Relaxed point defects in InGa3AsSb3 (P63mc)

Each is one defect in a periodic cell, named by the atoms that it adds and removes. Nearby atoms may have rearranged, and its site needn't be the most stable one. Unless it was free, the lattice is the bulk crystal's, which may come from another functional.

Ga in place of one As atom (As11Ga37In12Sb36, charge -2), relaxed in r2SCAN+rVV10:
96
Lattice="0 0 14.223 12.8648 7.4275 0 0 14.855 0" pbc="T T T"
In 8.575 4.957 0.184
In 4.29 12.381 0.19
In 12.862 12.383 0.3
Sb 4.287 5.044 2.648
Sb 2.222 8.612 2.646
Sb 6.393 8.643 2.647
Sb 10.805 8.616 2.647
Sb 0.001 12.422 2.649
Sb 8.571 12.479 2.646
Sb 2.069 16.026 2.641
Sb 6.475 16.07 2.647
Sb 10.623 16.056 2.646
As 8.575 4.961 2.82
As 4.291 12.369 2.825
Ga 12.855 12.373 2.86
Ga 0.021 2.616 3.512
Ga 2.017 6.109 3.532
Ga 6.511 6.144 3.526
Ga 10.65 6.148 3.529
Ga 4.287 9.985 3.529
Ga 2.231 13.556 3.528
Ga 6.359 13.573 3.53
Ga 10.852 13.555 3.512
Ga 8.572 17.436 3.526
In 4.261 2.488 3.708
In 8.611 9.923 3.71
In 12.861 17.292 3.711
Sb 0.01 2.399 6.188
Sb 2.233 6.244 6.201
Sb 6.397 6.229 6.187
Sb 4.303 9.855 6.191
Sb 2.103 13.647 6.19
Sb 6.489 13.66 6.191
Sb 10.657 13.667 6.188
Sb 8.581 17.281 6.189
Sb 10.787 21.08 6.191
As 4.281 2.493 6.362
As 0.006 9.894 6.363
As 8.596 9.917 6.363
Ga 2.201 1.28 7.109
Ga 4.294 4.887 7.111
Ga 2.083 8.713 7.11
Ga 6.512 8.714 7.091
Ga 10.661 8.713 7.107
Ga 0.006 12.286 7.087
Ga 8.581 12.313 7.105
Ga 10.781 16.125 7.11
Ga 6.347 16.151 7.085
In 0.007 4.959 7.26
In 8.585 4.959 7.3
In 4.297 12.387 7.305
Sb 6.392 8.64 9.746
Sb 8.559 12.429 9.75
Sb 6.471 16.063 9.741
Sb 12.86 19.854 9.744
Sb 4.296 5 9.755
Sb 2.189 8.645 9.755
Sb 10.755 8.626 9.753
Sb 2.109 16.054 9.753
Sb 10.671 16.079 9.754
As 8.573 4.95 9.938
As 4.287 12.372 9.943
As 12.857 12.372 9.902
Ga 0.004 2.538 10.634
Ga 2.081 6.149 10.636
Ga 10.779 13.582 10.632
Ga 6.503 6.155 10.659
Ga 4.296 9.974 10.662
Ga 2.212 13.567 10.658
Ga 6.364 13.582 10.665
Ga 8.57 17.406 10.655
Ga 10.659 20.999 10.665
In 0.003 9.904 10.89
In 8.58 9.905 10.888
In 4.291 17.328 10.889
Sb 0.004 2.467 13.269
Sb 2.16 6.198 13.27
Sb 6.379 6.229 13.307
Sb 10.783 6.225 13.312
Sb 4.293 9.842 13.312
Sb 2.095 13.649 13.305
Sb 10.712 13.63 13.267
Sb 6.489 13.661 13.312
Sb 8.577 17.274 13.303
As 4.276 2.491 13.517
As 0.003 9.892 13.518
As 8.592 9.918 13.516
Ga 2.169 1.284 14.212
Ga 4.258 4.903 14.218
Ga 2.079 8.667 14.216
Ga 6.504 8.712 14.219
Ga 10.681 8.719 14.218
Ga 0.003 12.292 14.22
Ga 8.597 12.332 14.217
Ga 6.35 16.15 14.219
Ga 10.769 16.096 14.215

Ga in place of one Sb atom (As12Ga37In12Sb35, charge -2), relaxed in r2SCAN+rVV10:
96
Lattice="0 0 14.223 12.8648 7.4275 0 0 14.855 0" pbc="T T T"
Ga 10.778 16.138 0.001
In 0 4.958 0.19
In 8.579 4.956 0.179
In 4.297 12.387 0.182
Sb 4.278 5.011 2.629
Sb 2.167 8.625 2.638
Sb 6.386 8.64 2.628
Sb 10.761 8.648 2.637
Sb 8.599 12.469 2.633
Sb 10.651 16.01 2.638
Sb 2.088 16.054 2.628
Sb 6.48 16.055 2.631
Sb 12.849 19.85 2.627
As 4.283 12.369 2.817
As 12.845 12.378 2.811
As 8.573 19.799 2.814
Ga 0.008 2.565 3.544
Ga 6.502 6.147 3.527
Ga 10.648 6.159 3.537
Ga 4.274 9.966 3.532
Ga 2.204 13.563 3.528
Ga 8.588 17.397 3.547
Ga 2.061 6.132 3.55
Ga 6.374 13.564 3.552
In 8.57 9.935 3.749
Ga 10.795 13.559 3.743
In 4.287 17.326 3.735
In 12.826 17.314 3.75
Sb 0.021 2.481 6.196
Sb 2.141 6.179 6.201
Sb 6.385 6.237 6.178
Sb 10.776 6.225 6.187
Sb 4.287 9.848 6.185
Sb 2.099 13.644 6.18
Sb 6.514 13.642 6.199
Ga 10.676 13.671 6.156
Sb 8.594 17.275 6.194
As 4.28 2.491 6.371
As 8.587 9.954 6.383
As 12.835 17.32 6.384
Ga 2.053 8.687 7.046
Ga 10.66 8.729 7.043
Ga 8.774 12.416 6.995
Ga 10.776 15.929 6.992
Ga 6.358 16.14 7.049
Ga 2.192 1.282 7.066
Ga 4.269 4.898 7.064
Ga 6.516 8.723 7.067
Ga 0.004 12.284 7.067
In 12.646 12.494 7.243
In 8.569 4.955 7.278
In 4.301 12.389 7.279
Sb 2.086 1.204 9.727
Sb 4.277 5.012 9.726
Sb 2.173 8.625 9.714
Sb 6.386 8.637 9.727
Sb 10.762 8.641 9.712
Sb 8.576 12.442 9.686
Sb 10.666 16.049 9.685
Sb 6.476 16.056 9.717
Sb 12.856 19.852 9.729
As 4.286 12.37 9.92
As 12.861 12.371 9.9
As 8.574 19.796 9.919
Ga 2.059 6.141 10.635
Ga 6.5 6.146 10.627
Ga 10.653 6.159 10.63
Ga 4.274 9.965 10.624
Ga 12.859 9.992 10.629
Ga 2.209 13.571 10.63
Ga 6.387 13.566 10.633
Ga 10.787 13.574 10.64
Ga 8.594 17.384 10.625
In 8.58 9.928 10.835
In 4.29 17.326 10.835
In 12.837 17.309 10.837
Sb 0.002 2.429 13.284
Sb 2.195 6.23 13.288
Sb 6.389 6.23 13.285
Sb 10.778 6.23 13.288
Sb 4.291 9.852 13.286
Sb 2.101 13.652 13.288
Sb 6.49 13.66 13.286
Sb 10.675 13.656 13.293
Sb 8.58 17.279 13.283
As 4.288 2.489 13.477
As 0.003 9.908 13.477
As 8.585 9.915 13.475
Ga 2.201 1.283 14.201
Ga 4.284 4.889 14.201
Ga 2.072 8.712 14.21
Ga 6.499 8.713 14.2
Ga 10.653 8.716 14.209
Ga 0 12.304 14.198
Ga 8.574 12.312 14.218
Ga 6.361 16.144 14.205
